Relaxed surfaces of Li3PS4 (Pmn21)

Miller indices refer to the conventional cell with roughly a = 7.7 Å, b = 6.5 Å, c = 6.1 Å. A slab's termination, or an adsorbate's site, needn't be the most stable one. Unless it was free, the lattice is the bulk crystal's, which may come from another functional.

A (010) slab (18 Li, 6 P and 24 S atoms), relaxed in r2SCAN+rVV10 with the first 16 atoms held:
48
Lattice="6.156 0 0 0 7.6831 0 0 0 31.4495" pbc="T T F"
S 5.532 2.16 13.575
S 5.532 5.523 13.575
Li 3.129 1.868 13.656
Li 3.129 5.815 13.656
P 0.052 3.842 14.534
S 2.102 3.842 14.482
Li 6.141 0 14.755
S 2.442 0 14.988
S 5.52 3.842 16.462
Li 3.063 3.842 16.695
P 3.13 0 16.916
S 5.18 0 16.967
Li 0.051 1.974 17.794
Li 0.051 5.71 17.794
S 2.454 1.682 17.874
S 2.454 6.001 17.874
S 5.632 2.158 6.931
S 5.632 5.525 6.931
Li 3.315 1.959 7.405
Li 3.315 5.724 7.405
P 0.045 3.842 7.927
S 2.11 3.842 8.016
Li 6.135 0 8.183
S 2.449 0 8.447
S 5.47 3.842 9.863
Li 3.041 3.842 10.214
P 3.127 0 10.388
S 5.173 0 10.432
Li 0.02 2.005 11.226
Li 0.02 5.678 11.226
S 2.432 1.674 11.341
S 2.432 6.009 11.341
S 5.51 2.168 20.108
S 5.51 5.515 20.108
Li 3.098 1.837 20.224
Li 3.098 5.846 20.224
S 2.095 3.842 21.018
P 0.049 3.842 21.062
Li 6.119 0 21.235
S 2.392 0 21.587
S 5.527 3.842 23.002
Li 3.057 3.842 23.266
S 5.188 0 23.434
P 3.123 0 23.522
Li 0.237 1.883 24.044
Li 0.237 5.8 24.044
S 2.554 1.683 24.518
S 2.554 6 24.518
